Relaxed surfaces of K2SiMgS4 (P42/mcm)

Miller indices refer to the conventional cell with roughly a = 5.5 Å, c = 12.2 Å. A slab's termination, or an adsorbate's site, needn't be the most stable one. Unless it was free, the lattice is the bulk crystal's, which may come from another functional.

A (001) slab (4 K, 2 Mg, 8 S and 2 Si atoms), relaxed in r2SCAN+rVV10:
16
Lattice="5.2658 0 0 0 5.2658 0 0 0 28.8244" pbc="T T F"
K 3.929 3.929 8.249
S 4.177 1.267 9.75
S 1.267 4.177 9.75
Si 0.064 0.064 11.095
Mg 2.607 2.607 11.085
S 4.114 4.114 12.381
S 1.21 1.21 12.499
K 3.934 1.332 14.412
K 1.332 3.934 14.412
S 4.056 4.056 16.325
S 1.152 1.152 16.444
Mg 2.659 2.659 17.739
Si 5.201 5.201 17.729
S 3.999 1.089 19.074
S 1.089 3.999 19.074
K 1.337 1.337 20.575
